Relaxed surfaces of Y3Ni3Cu (Cmcm)

Miller indices refer to the conventional cell with roughly a = 4.1 Å, b = 9.9 Å, c = 13.1 Å. A slab's termination, or an adsorbate's site, needn't be the most stable one. Unless it was free, the lattice is the bulk crystal's, which may come from another functional.

A (021) slab (8 Cu, 24 Ni and 24 Y atoms), relaxed in r2SCAN:
56
Lattice="4.0758 0 0 0 27.7118 0 0 0 24.4402" pbc="T T F"
Y 2.038 5.822 7.992
Y 0 19.681 7.964
Cu 0 27.589 8.002
Y 2.038 2.081 8.9
Y 2.038 10.698 8.897
Y 0 15.986 8.939
Y 0 24.623 8.881
Ni 0 13.041 9.025
Ni 2.038 26.869 8.956
Ni 0 4.185 9.218
Ni 2.038 18.042 9.173
Ni 0 6.613 9.611
Ni 2.038 20.478 9.603
Cu 2.038 7.863 10.02
Cu 0 21.719 10.019
Ni 0 9.126 10.218
Ni 2.038 22.985 10.219
Ni 0 11.529 10.72
Y 2.038 13.702 10.726
Ni 2.038 25.363 10.746
Y 0 27.549 10.788
Y 2.038 4.677 11.038
Ni 2.038 16.405 10.985
Y 0 18.592 11.009
Ni 0 2.546 11.051
Y 0 23.893 12.135
Cu 2.038 1.706 12.246
Y 2.038 10.051 12.154
Cu 0 15.592 12.194
Y 0 7.247 12.286
Y 2.038 21.117 12.306
Y 0 12.621 13.402
Ni 2.038 14.752 13.389
Y 2.038 26.418 13.432
Ni 0 0.893 13.455
Y 0 3.596 13.714
Ni 2.038 5.77 13.72
Y 2.038 17.461 13.652
Ni 0 19.647 13.694
Ni 2.038 8.172 14.223
Ni 0 22.025 14.221
Cu 0 9.435 14.42
Cu 2.038 23.291 14.421
Ni 2.038 10.685 14.829
Ni 0 24.532 14.838
Ni 2.038 13.113 15.222
Ni 0 26.968 15.267
Ni 2.038 4.258 15.416
Y 2.038 1.312 15.501
Y 0 6.6 15.543
Y 0 15.218 15.54
Ni 0 18.141 15.484
Y 2.038 20.387 15.559
Y 0 11.476 16.448
Cu 2.038 17.421 16.439
Y 2.038 25.329 16.477

A (021) slab with N added as an adsorbate (16 Cu, 1 N, 48 Ni and 48 Y atoms), relaxed in r2SCAN with the first 66 atoms held:
113
Lattice="8.1516 0 0 0 27.7118 0 0 0 24.4402" pbc="T T F"
Y 2.038 5.822 6.742
Y 6.114 5.822 6.742
Y 0 19.681 6.714
Y 4.076 19.681 6.714
Cu 0 27.589 6.752
Cu 4.076 27.589 6.752
Y 2.038 10.698 7.647
Y 6.114 10.698 7.647
Y 0 24.623 7.631
Y 4.076 24.623 7.631
Y 2.038 2.081 7.65
Y 6.114 2.081 7.65
Y 0 15.986 7.689
Y 4.076 15.986 7.689
Ni 2.038 26.869 7.706
Ni 6.114 26.869 7.706
Ni 0 13.041 7.775
Ni 4.076 13.041 7.775
Ni 2.038 18.042 7.923
Ni 6.114 18.042 7.923
Ni 0 4.185 7.968
Ni 4.076 4.185 7.968
Ni 0 6.613 8.361
Ni 4.076 6.613 8.361
Ni 2.038 20.478 8.353
Ni 6.114 20.478 8.353
Cu 2.038 7.863 8.77
Cu 6.114 7.863 8.77
Cu 0 21.719 8.769
Cu 4.076 21.719 8.769
Ni 0 9.126 8.968
Ni 4.076 9.126 8.968
Ni 2.038 22.985 8.969
Ni 6.114 22.985 8.969
Ni 0 11.529 9.47
Ni 4.076 11.529 9.47
Y 2.038 13.702 9.476
Y 6.114 13.702 9.476
Ni 2.038 25.363 9.496
Ni 6.114 25.363 9.496
Y 0 27.549 9.538
Y 4.076 27.549 9.538
Ni 2.038 16.405 9.735
Ni 6.114 16.405 9.735
Ni 0 2.546 9.801
Ni 4.076 2.546 9.801
Y 2.038 4.677 9.788
Y 6.114 4.677 9.788
Y 0 18.592 9.759
Y 4.076 18.592 9.759
Y 2.038 10.051 10.904
Y 6.114 10.051 10.904
Cu 0 15.592 10.944
Cu 4.076 15.592 10.944
Y 0 23.893 10.885
Y 4.076 23.893 10.885
Cu 2.038 1.706 10.996
Cu 6.114 1.706 10.996
Y 0 7.247 11.036
Y 4.076 7.247 11.036
Y 2.038 21.117 11.056
Y 6.114 21.117 11.056
Ni 2.038 14.752 12.139
Ni 6.114 14.752 12.139
Ni 0 0.893 12.205
Ni 4.076 0.893 12.205
Y 0 12.623 12.152
Y 4.076 12.619 12.151
Y 2.001 26.489 12.196
Y 6.15 26.489 12.196
Y 4.076 3.608 12.438
Y 2.039 17.466 12.399
Y 6.113 17.466 12.399
Ni 0 19.657 12.448
Ni 4.076 19.651 12.443
Ni 1.993 5.781 12.479
Ni 6.159 5.781 12.479
Y 0 3.519 12.719
Ni 2.033 8.184 12.968
Ni 6.119 8.184 12.968
Ni 0 22.043 12.966
Ni 4.076 22.035 12.966
Cu 4.076 9.447 13.163
Cu 0 9.456 13.161
Cu 2.029 23.306 13.169
Cu 6.123 23.306 13.169
Ni 2.04 10.687 13.584
Ni 6.111 10.687 13.584
Ni 4.076 24.527 13.582
Ni 0 24.622 13.56
Ni 2.037 13.111 13.97
Ni 6.114 13.111 13.97
Ni 4.076 26.931 14.005
N 0 1.328 14.068
Ni 2.254 4.369 14.232
Ni 5.898 4.369 14.232
Ni 0 18.146 14.228
Ni 4.076 18.145 14.228
Ni 0 27.062 14.155
Y 4.076 6.636 14.317
Y 0 6.66 14.308
Y 0 15.227 14.287
Y 4.076 15.226 14.286
Y 2.039 20.397 14.31
Y 6.113 20.397 14.31
Y 2.145 1.418 14.465
Y 6.006 1.418 14.465
Y 0 11.481 15.201
Y 4.076 11.477 15.2
Cu 2.038 17.422 15.186
Cu 6.114 17.422 15.186
Y 2.037 25.336 15.223
Y 6.114 25.336 15.223

A (021) slab with N added as an adsorbate (16 Cu, 1 N, 48 Ni and 48 Y atoms), relaxed in r2SCAN with the first 66 atoms held:
113
Lattice="8.1516 0 0 0 27.7118 0 0 0 24.4402" pbc="T T F"
Y 2.038 5.822 6.742
Y 6.114 5.822 6.742
Y 0 19.681 6.714
Y 4.076 19.681 6.714
Cu 0 27.589 6.752
Cu 4.076 27.589 6.752
Y 2.038 10.698 7.647
Y 6.114 10.698 7.647
Y 0 24.623 7.631
Y 4.076 24.623 7.631
Y 2.038 2.081 7.65
Y 6.114 2.081 7.65
Y 0 15.986 7.689
Y 4.076 15.986 7.689
Ni 2.038 26.869 7.706
Ni 6.114 26.869 7.706
Ni 0 13.041 7.775
Ni 4.076 13.041 7.775
Ni 2.038 18.042 7.923
Ni 6.114 18.042 7.923
Ni 0 4.185 7.968
Ni 4.076 4.185 7.968
Ni 0 6.613 8.361
Ni 4.076 6.613 8.361
Ni 2.038 20.478 8.353
Ni 6.114 20.478 8.353
Cu 2.038 7.863 8.77
Cu 6.114 7.863 8.77
Cu 0 21.719 8.769
Cu 4.076 21.719 8.769
Ni 0 9.126 8.968
Ni 4.076 9.126 8.968
Ni 2.038 22.985 8.969
Ni 6.114 22.985 8.969
Ni 0 11.529 9.47
Ni 4.076 11.529 9.47
Y 2.038 13.702 9.476
Y 6.114 13.702 9.476
Ni 2.038 25.363 9.496
Ni 6.114 25.363 9.496
Y 0 27.549 9.538
Y 4.076 27.549 9.538
Ni 2.038 16.405 9.735
Ni 6.114 16.405 9.735
Ni 0 2.546 9.801
Ni 4.076 2.546 9.801
Y 2.038 4.677 9.788
Y 6.114 4.677 9.788
Y 0 18.592 9.759
Y 4.076 18.592 9.759
Y 2.038 10.051 10.904
Y 6.114 10.051 10.904
Cu 0 15.592 10.944
Cu 4.076 15.592 10.944
Y 0 23.893 10.885
Y 4.076 23.893 10.885
Cu 2.038 1.706 10.996
Cu 6.114 1.706 10.996
Y 0 7.247 11.036
Y 4.076 7.247 11.036
Y 2.038 21.117 11.056
Y 6.114 21.117 11.056
Ni 2.038 14.752 12.139
Ni 6.114 14.752 12.139
Ni 0 0.893 12.205
Ni 4.076 0.893 12.205
Y 0 12.621 12.15
Y 4.076 12.618 12.15
Y 2.026 26.402 12.239
Y 6.126 26.402 12.239
Y 2.037 17.464 12.402
Y 6.114 17.464 12.402
Ni 4.076 19.647 12.447
Y 0 3.587 12.47
Y 4.076 3.596 12.46
Ni 2.035 5.769 12.465
Ni 6.117 5.769 12.465
Ni 0 19.636 12.45
Ni 0 22.03 12.943
Ni 2.038 8.172 12.972
Ni 6.114 8.171 12.972
Ni 4.076 22.013 12.983
Cu 2.05 23.287 13.139
Cu 6.103 23.287 13.139
Cu 0 9.432 13.171
Cu 4.076 9.431 13.173
Ni 4.076 24.542 13.544
Ni 2.039 10.676 13.581
Ni 6.113 10.676 13.581
Ni 0 24.411 13.687
Ni 2.038 13.102 13.967
Ni 6.114 13.102 13.967
Ni 4.076 26.988 14.026
Ni 0 27.067 14.1
Ni 2.043 4.266 14.165
Ni 6.108 4.266 14.165
Ni 0 18.135 14.238
Ni 4.076 18.138 14.231
Y 2.053 1.314 14.256
Y 6.099 1.314 14.256
Y 0 6.59 14.296
Y 4.076 6.589 14.296
Y 0 15.221 14.289
Y 4.076 15.22 14.287
Y 2.04 20.385 14.318
Y 6.112 20.385 14.318
Y 0 11.471 15.195
Y 4.076 11.472 15.196
Cu 2.041 17.412 15.19
Cu 6.111 17.412 15.19
N 0.001 25.616 15.199
Y 2.124 25.229 15.387
Y 6.029 25.23 15.387

A (021) slab with O added as an adsorbate (16 Cu, 48 Ni, 1 O and 48 Y atoms), relaxed in r2SCAN with the first 66 atoms held:
113
Lattice="8.1516 0 0 0 27.7118 0 0 0 24.4402" pbc="T T F"
Y 2.038 5.822 6.742
Y 6.114 5.822 6.742
Y 0 19.681 6.714
Y 4.076 19.681 6.714
Cu 0 27.589 6.752
Cu 4.076 27.589 6.752
Y 2.038 10.698 7.647
Y 6.114 10.698 7.647
Y 0 24.623 7.631
Y 4.076 24.623 7.631
Y 2.038 2.081 7.65
Y 6.114 2.081 7.65
Y 0 15.986 7.689
Y 4.076 15.986 7.689
Ni 2.038 26.869 7.706
Ni 6.114 26.869 7.706
Ni 0 13.041 7.775
Ni 4.076 13.041 7.775
Ni 2.038 18.042 7.923
Ni 6.114 18.042 7.923
Ni 0 4.185 7.968
Ni 4.076 4.185 7.968
Ni 0 6.613 8.361
Ni 4.076 6.613 8.361
Ni 2.038 20.478 8.353
Ni 6.114 20.478 8.353
Cu 2.038 7.863 8.77
Cu 6.114 7.863 8.77
Cu 0 21.719 8.769
Cu 4.076 21.719 8.769
Ni 0 9.126 8.968
Ni 4.076 9.126 8.968
Ni 2.038 22.985 8.969
Ni 6.114 22.985 8.969
Ni 0 11.529 9.47
Ni 4.076 11.529 9.47
Y 2.038 13.702 9.476
Y 6.114 13.702 9.476
Ni 2.038 25.363 9.496
Ni 6.114 25.363 9.496
Y 0 27.549 9.538
Y 4.076 27.549 9.538
Ni 2.038 16.405 9.735
Ni 6.114 16.405 9.735
Ni 0 2.546 9.801
Ni 4.076 2.546 9.801
Y 2.038 4.677 9.788
Y 6.114 4.677 9.788
Y 0 18.592 9.759
Y 4.076 18.592 9.759
Y 2.038 10.051 10.904
Y 6.114 10.051 10.904
Cu 0 15.592 10.944
Cu 4.076 15.592 10.944
Y 0 23.893 10.885
Y 4.076 23.893 10.885
Cu 2.038 1.706 10.996
Cu 6.114 1.706 10.996
Y 0 7.247 11.036
Y 4.076 7.247 11.036
Y 2.038 21.117 11.056
Y 6.114 21.117 11.056
Ni 2.038 14.752 12.139
Ni 6.114 14.752 12.139
Ni 0 0.893 12.205
Ni 4.076 0.893 12.205
Y 0 12.618 12.149
Y 4.076 12.619 12.15
Y 2.074 26.353 12.254
Y 6.078 26.353 12.253
Y 2.041 17.464 12.4
Y 6.111 17.464 12.4
Ni 0 19.646 12.446
Ni 4.076 19.649 12.441
Y 0 3.595 12.472
Y 4.076 3.599 12.466
Ni 2.037 5.774 12.47
Ni 6.114 5.774 12.47
Ni 2.038 8.174 12.974
Ni 6.114 8.174 12.974
Ni 0 22.033 12.97
Ni 4.076 22.023 12.981
Cu 0 9.435 13.172
Cu 4.076 9.434 13.172
Cu 2.058 23.308 13.176
Cu 6.094 23.308 13.177
Ni 0 24.546 13.416
Ni 2.038 10.679 13.581
Ni 6.114 10.679 13.581
Ni 4.076 24.571 13.613
Ni 0 27.012 13.894
Ni 2.038 13.103 13.968
Ni 6.114 13.103 13.968
Ni 4.076 26.988 14.019
Y 2.048 1.309 14.241
Y 6.104 1.309 14.242
Ni 2.04 4.27 14.169
Ni 6.111 4.27 14.169
Ni 0 18.132 14.23
Ni 4.076 18.138 14.232
Y 0 6.601 14.301
Y 4.076 6.6 14.302
Y 0 15.218 14.285
Y 4.076 15.218 14.287
Y 2.034 20.37 14.31
Y 6.118 20.37 14.31
Y 0 11.472 15.197
Y 4.076 11.472 15.197
Cu 2.038 17.409 15.187
Cu 6.114 17.409 15.187
Y 1.71 25.225 15.48
Y 6.44 25.226 15.478
O 8.151 24.92 16.549

A (021) slab with O added as an adsorbate (16 Cu, 48 Ni, 1 O and 48 Y atoms), relaxed in r2SCAN with the first 66 atoms held:
113
Lattice="8.1516 0 0 0 27.7118 0 0 0 24.4402" pbc="T T F"
Y 2.038 5.822 6.742
Y 6.114 5.822 6.742
Y 0 19.681 6.714
Y 4.076 19.681 6.714
Cu 0 27.589 6.752
Cu 4.076 27.589 6.752
Y 2.038 10.698 7.647
Y 6.114 10.698 7.647
Y 0 24.623 7.631
Y 4.076 24.623 7.631
Y 2.038 2.081 7.65
Y 6.114 2.081 7.65
Y 0 15.986 7.689
Y 4.076 15.986 7.689
Ni 2.038 26.869 7.706
Ni 6.114 26.869 7.706
Ni 0 13.041 7.775
Ni 4.076 13.041 7.775
Ni 2.038 18.042 7.923
Ni 6.114 18.042 7.923
Ni 0 4.185 7.968
Ni 4.076 4.185 7.968
Ni 0 6.613 8.361
Ni 4.076 6.613 8.361
Ni 2.038 20.478 8.353
Ni 6.114 20.478 8.353
Cu 2.038 7.863 8.77
Cu 6.114 7.863 8.77
Cu 0 21.719 8.769
Cu 4.076 21.719 8.769
Ni 0 9.126 8.968
Ni 4.076 9.126 8.968
Ni 2.038 22.985 8.969
Ni 6.114 22.985 8.969
Ni 0 11.529 9.47
Ni 4.076 11.529 9.47
Y 2.038 13.702 9.476
Y 6.114 13.702 9.476
Ni 2.038 25.363 9.496
Ni 6.114 25.363 9.496
Y 0 27.549 9.538
Y 4.076 27.549 9.538
Ni 2.038 16.405 9.735
Ni 6.114 16.405 9.735
Ni 0 2.546 9.801
Ni 4.076 2.546 9.801
Y 2.038 4.677 9.788
Y 6.114 4.677 9.788
Y 0 18.592 9.759
Y 4.076 18.592 9.759
Y 2.038 10.051 10.904
Y 6.114 10.051 10.904
Cu 0 15.592 10.944
Cu 4.076 15.592 10.944
Y 0 23.893 10.885
Y 4.076 23.893 10.885
Cu 2.038 1.706 10.996
Cu 6.114 1.706 10.996
Y 0 7.247 11.036
Y 4.076 7.247 11.036
Y 2.038 21.117 11.056
Y 6.114 21.117 11.056
Ni 2.038 14.752 12.139
Ni 6.114 14.752 12.139
Ni 0 0.893 12.205
Ni 4.076 0.893 12.205
Y 0 12.631 12.154
Y 4.076 12.626 12.156
Y 2.028 26.442 12.177
Y 6.124 26.442 12.177
Y 2.038 17.453 12.398
Y 6.114 17.453 12.398
Ni 0 19.608 12.428
Ni 4.076 19.622 12.436
Y 4.076 3.629 12.494
Ni 2.009 5.822 12.46
Ni 6.143 5.822 12.46
Y 0 3.707 12.613
Ni 2.028 8.221 12.961
Ni 6.124 8.221 12.961
Ni 0 21.975 12.951
Ni 4.076 21.989 12.957
Cu 0 9.499 13.145
Cu 4.076 9.477 13.152
Cu 2.046 23.238 13.168
Cu 6.105 23.238 13.168
Ni 2.043 10.702 13.594
Ni 6.109 10.702 13.594
Ni 0 24.391 13.611
Ni 4.076 24.493 13.577
Ni 2.039 13.122 13.977
Ni 6.113 13.122 13.977
Ni 0 26.754 14.001
Ni 4.076 26.913 13.968
Ni 0 18.126 14.234
Ni 4.076 18.129 14.233
Y 1.909 1.338 14.322
Y 6.243 1.338 14.322
O 0 2.316 14.267
Ni 2.29 4.534 14.29
Ni 5.862 4.534 14.29
Y 4.076 6.676 14.335
Y 0 6.779 14.322
Y 0 15.225 14.301
Y 4.076 15.225 14.298
Y 2.036 20.363 14.311
Y 6.116 20.363 14.311
Y 0 11.488 15.208
Y 4.076 11.492 15.212
Cu 2.039 17.411 15.194
Cu 6.113 17.411 15.194
Y 2.042 25.275 15.212
Y 6.11 25.275 15.212

A (021) slab (16 Cu, 48 Ni and 48 Y atoms), relaxed in r2SCAN with the first 66 atoms held:
112
Lattice="8.1516 0 0 0 27.7118 0 0 0 24.4402" pbc="T T F"
Y 2.038 5.822 6.742
Y 6.114 5.822 6.742
Y 0 19.681 6.714
Y 4.076 19.681 6.714
Cu 0 27.589 6.752
Cu 4.076 27.589 6.752
Y 2.038 10.698 7.647
Y 6.114 10.698 7.647
Y 0 24.623 7.631
Y 4.076 24.623 7.631
Y 2.038 2.081 7.65
Y 6.114 2.081 7.65
Y 0 15.986 7.689
Y 4.076 15.986 7.689
Ni 2.038 26.869 7.706
Ni 6.114 26.869 7.706
Ni 0 13.041 7.775
Ni 4.076 13.041 7.775
Ni 2.038 18.042 7.923
Ni 6.114 18.042 7.923
Ni 0 4.185 7.968
Ni 4.076 4.185 7.968
Ni 0 6.613 8.361
Ni 4.076 6.613 8.361
Ni 2.038 20.478 8.353
Ni 6.114 20.478 8.353
Cu 2.038 7.863 8.77
Cu 6.114 7.863 8.77
Cu 0 21.719 8.769
Cu 4.076 21.719 8.769
Ni 0 9.126 8.968
Ni 4.076 9.126 8.968
Ni 2.038 22.985 8.969
Ni 6.114 22.985 8.969
Ni 0 11.529 9.47
Ni 4.076 11.529 9.47
Y 2.038 13.702 9.476
Y 6.114 13.702 9.476
Ni 2.038 25.363 9.496
Ni 6.114 25.363 9.496
Y 0 27.549 9.538
Y 4.076 27.549 9.538
Ni 2.038 16.405 9.735
Ni 6.114 16.405 9.735
Ni 0 2.546 9.801
Ni 4.076 2.546 9.801
Y 2.038 4.677 9.788
Y 6.114 4.677 9.788
Y 0 18.592 9.759
Y 4.076 18.592 9.759
Y 2.038 10.051 10.904
Y 6.114 10.051 10.904
Cu 0 15.592 10.944
Cu 4.076 15.592 10.944
Y 0 23.893 10.885
Y 4.076 23.893 10.885
Cu 2.038 1.706 10.996
Cu 6.114 1.706 10.996
Y 0 7.247 11.036
Y 4.076 7.247 11.036
Y 2.038 21.117 11.056
Y 6.114 21.117 11.056
Ni 2.038 14.752 12.139
Ni 6.114 14.752 12.139
Ni 0 0.893 12.205
Ni 4.076 0.893 12.205
Y 4.076 12.62 12.15
Y 0 12.62 12.15
Y 2.038 26.415 12.181
Y 6.114 26.415 12.18
Y 2.038 17.463 12.4
Y 6.114 17.463 12.4
Ni 0 19.646 12.443
Ni 4.076 19.646 12.44
Y 0 3.597 12.464
Y 4.076 3.596 12.467
Ni 2.038 5.768 12.467
Ni 6.114 5.768 12.467
Ni 2.038 8.17 12.973
Ni 6.114 8.17 12.973
Ni 0 22.023 12.974
Ni 4.076 22.022 12.971
Cu 0 9.43 13.174
Cu 4.076 9.431 13.173
Cu 2.039 23.286 13.171
Cu 6.113 23.286 13.172
Ni 2.038 10.676 13.582
Ni 6.114 10.676 13.582
Ni 0 24.523 13.592
Ni 4.076 24.524 13.589
Ni 2.038 13.102 13.968
Ni 6.114 13.102 13.968
Ni 0 26.956 14.022
Ni 4.076 26.959 14.009
Y 2.035 1.31 14.247
Y 6.116 1.31 14.247
Ni 2.037 4.262 14.166
Ni 6.115 4.262 14.166
Ni 0 18.135 14.229
Ni 4.076 18.138 14.228
Y 0 6.59 14.298
Y 4.076 6.591 14.298
Y 0 15.221 14.287
Y 4.076 15.221 14.287
Y 2.037 20.383 14.314
Y 6.115 20.383 14.314
Y 0 11.472 15.196
Y 4.076 11.472 15.196
Cu 2.039 17.413 15.188
Cu 6.113 17.413 15.188
Y 2.034 25.316 15.228
Y 6.117 25.317 15.226

A (021) slab (16 Cu, 48 Ni and 48 Y atoms), relaxed in HSE06+D4 with the first 66 atoms held:
112
Lattice="8.1516 0 0 0 27.7118 0 0 0 24.4402" pbc="T T F"
Y 2.038 5.822 6.742
Y 6.114 5.822 6.742
Y 0 19.681 6.714
Y 4.076 19.681 6.714
Cu 0 27.589 6.752
Cu 4.076 27.589 6.752
Y 2.038 10.698 7.647
Y 6.114 10.698 7.647
Y 0 24.623 7.631
Y 4.076 24.623 7.631
Y 2.038 2.081 7.65
Y 6.114 2.081 7.65
Y 0 15.986 7.689
Y 4.076 15.986 7.689
Ni 2.038 26.869 7.706
Ni 6.114 26.869 7.706
Ni 0 13.041 7.775
Ni 4.076 13.041 7.775
Ni 2.038 18.042 7.923
Ni 6.114 18.042 7.923
Ni 0 4.185 7.968
Ni 4.076 4.185 7.968
Ni 0 6.613 8.361
Ni 4.076 6.613 8.361
Ni 2.038 20.478 8.353
Ni 6.114 20.478 8.353
Cu 2.038 7.863 8.77
Cu 6.114 7.863 8.77
Cu 0 21.719 8.769
Cu 4.076 21.719 8.769
Ni 0 9.126 8.968
Ni 4.076 9.126 8.968
Ni 2.038 22.985 8.969
Ni 6.114 22.985 8.969
Ni 0 11.529 9.47
Ni 4.076 11.529 9.47
Y 2.038 13.702 9.476
Y 6.114 13.702 9.476
Ni 2.038 25.363 9.496
Ni 6.114 25.363 9.496
Y 0 27.549 9.538
Y 4.076 27.549 9.538
Ni 2.038 16.405 9.735
Ni 6.114 16.405 9.735
Ni 0 2.546 9.801
Ni 4.076 2.546 9.801
Y 2.038 4.677 9.788
Y 6.114 4.677 9.788
Y 0 18.592 9.759
Y 4.076 18.592 9.759
Y 2.038 10.051 10.904
Y 6.114 10.051 10.904
Cu 0 15.592 10.944
Cu 4.076 15.592 10.944
Y 0 23.893 10.885
Y 4.076 23.893 10.885
Cu 2.038 1.706 10.996
Cu 6.114 1.706 10.996
Y 0 7.247 11.036
Y 4.076 7.247 11.036
Y 2.038 21.117 11.056
Y 6.114 21.117 11.056
Ni 2.038 14.752 12.139
Ni 6.114 14.752 12.139
Ni 0 0.893 12.205
Ni 4.076 0.893 12.205
Y 0 12.615 12.136
Y 4.076 12.615 12.136
Y 2.038 26.425 12.161
Y 6.114 26.425 12.161
Ni 0 19.583 12.337
Ni 4.076 19.583 12.337
Y 0 3.556 12.426
Y 4.076 3.556 12.426
Ni 2.038 5.698 12.39
Ni 6.114 5.698 12.39
Y 2.038 17.43 12.371
Y 6.114 17.43 12.371
Ni 2.038 8.108 12.906
Ni 6.114 8.108 12.906
Ni 0 21.971 12.893
Ni 4.076 21.971 12.893
Cu 0 9.403 13.128
Cu 4.076 9.403 13.128
Cu 2.038 23.276 13.119
Cu 6.114 23.276 13.119
Ni 2.038 10.679 13.537
Ni 6.114 10.679 13.537
Ni 0 24.542 13.54
Ni 4.076 24.542 13.54
Ni 2.038 13.094 13.965
Ni 6.114 13.094 13.965
Ni 0 26.962 14.013
Ni 4.076 26.962 14.013
Ni 2.038 4.171 14.143
Ni 6.114 4.171 14.143
Y 2.038 1.307 14.238
Y 6.114 1.307 14.238
Y 0 6.526 14.237
Y 4.076 6.526 14.237
Y 0 15.198 14.241
Y 4.076 15.198 14.241
Ni 0 18.061 14.171
Ni 4.076 18.061 14.171
Y 2.038 20.322 14.234
Y 6.114 20.322 14.234
Y 0 11.435 15.158
Y 4.076 11.435 15.158
Cu 2.038 17.344 15.243
Cu 6.114 17.344 15.243
Y 2.038 25.293 15.181
Y 6.114 25.293 15.181

A (021) slab with N added as an adsorbate (16 Cu, 1 N, 48 Ni and 48 Y atoms), relaxed in HSE06+D4 with the first 66 atoms held:
113
Lattice="8.1516 0 0 0 27.7118 0 0 0 24.4402" pbc="T T F"
Y 2.038 5.822 6.742
Y 6.114 5.822 6.742
Y 0 19.681 6.714
Y 4.076 19.681 6.714
Cu 0 27.589 6.752
Cu 4.076 27.589 6.752
Y 2.038 10.698 7.647
Y 6.114 10.698 7.647
Y 0 24.623 7.631
Y 4.076 24.623 7.631
Y 2.038 2.081 7.65
Y 6.114 2.081 7.65
Y 0 15.986 7.689
Y 4.076 15.986 7.689
Ni 2.038 26.869 7.706
Ni 6.114 26.869 7.706
Ni 0 13.041 7.775
Ni 4.076 13.041 7.775
Ni 2.038 18.042 7.923
Ni 6.114 18.042 7.923
Ni 0 4.185 7.968
Ni 4.076 4.185 7.968
Ni 0 6.613 8.361
Ni 4.076 6.613 8.361
Ni 2.038 20.478 8.353
Ni 6.114 20.478 8.353
Cu 2.038 7.863 8.77
Cu 6.114 7.863 8.77
Cu 0 21.719 8.769
Cu 4.076 21.719 8.769
Ni 0 9.126 8.968
Ni 4.076 9.126 8.968
Ni 2.038 22.985 8.969
Ni 6.114 22.985 8.969
Ni 0 11.529 9.47
Ni 4.076 11.529 9.47
Y 2.038 13.702 9.476
Y 6.114 13.702 9.476
Ni 2.038 25.363 9.496
Ni 6.114 25.363 9.496
Y 0 27.549 9.538
Y 4.076 27.549 9.538
Ni 2.038 16.405 9.735
Ni 6.114 16.405 9.735
Ni 0 2.546 9.801
Ni 4.076 2.546 9.801
Y 2.038 4.677 9.788
Y 6.114 4.677 9.788
Y 0 18.592 9.759
Y 4.076 18.592 9.759
Y 2.038 10.051 10.904
Y 6.114 10.051 10.904
Cu 0 15.592 10.944
Cu 4.076 15.592 10.944
Y 0 23.893 10.885
Y 4.076 23.893 10.885
Cu 2.038 1.706 10.996
Cu 6.114 1.706 10.996
Y 0 7.247 11.036
Y 4.076 7.247 11.036
Y 2.038 21.117 11.056
Y 6.114 21.117 11.056
Ni 2.038 14.752 12.139
Ni 6.114 14.752 12.139
Ni 0 0.893 12.205
Ni 4.076 0.893 12.205
Y 0 12.618 12.137
Y 4.076 12.613 12.137
Y 2.001 26.509 12.176
Y 6.151 26.509 12.176
Ni 0 19.594 12.347
Ni 4.076 19.588 12.337
Y 4.076 3.566 12.402
Ni 1.982 5.711 12.407
Ni 6.17 5.711 12.407
Y 2.038 17.43 12.372
Y 6.114 17.43 12.372
Y 0 3.476 12.699
Ni 2.026 8.128 12.891
Ni 6.126 8.128 12.891
Ni 0 21.988 12.884
Ni 4.076 21.983 12.889
Cu 0 9.443 13.108
Cu 4.076 9.419 13.112
Cu 2.022 23.304 13.119
Cu 6.13 23.304 13.119
Ni 2.043 10.695 13.541
Ni 6.108 10.695 13.541
Ni 4.076 24.535 13.546
Ni 0 24.687 13.52
Ni 2.038 13.105 13.967
Ni 6.114 13.105 13.967
Ni 4.076 26.932 14.009
N 0 1.402 14.072
Ni 0 27.111 14.146
Ni 2.294 4.308 14.231
Ni 5.858 4.308 14.231
Y 0 6.62 14.243
Y 4.076 6.553 14.244
Y 0 15.202 14.242
Y 4.076 15.201 14.24
Ni 0 18.068 14.173
Ni 4.076 18.071 14.171
Y 2.042 20.331 14.234
Y 6.109 20.331 14.234
Y 2.135 1.419 14.454
Y 6.017 1.419 14.454
Y 0 11.45 15.161
Y 4.076 11.442 15.161
Cu 2.039 17.353 15.242
Cu 6.112 17.353 15.242
Y 2.043 25.335 15.182
Y 6.108 25.335 15.182
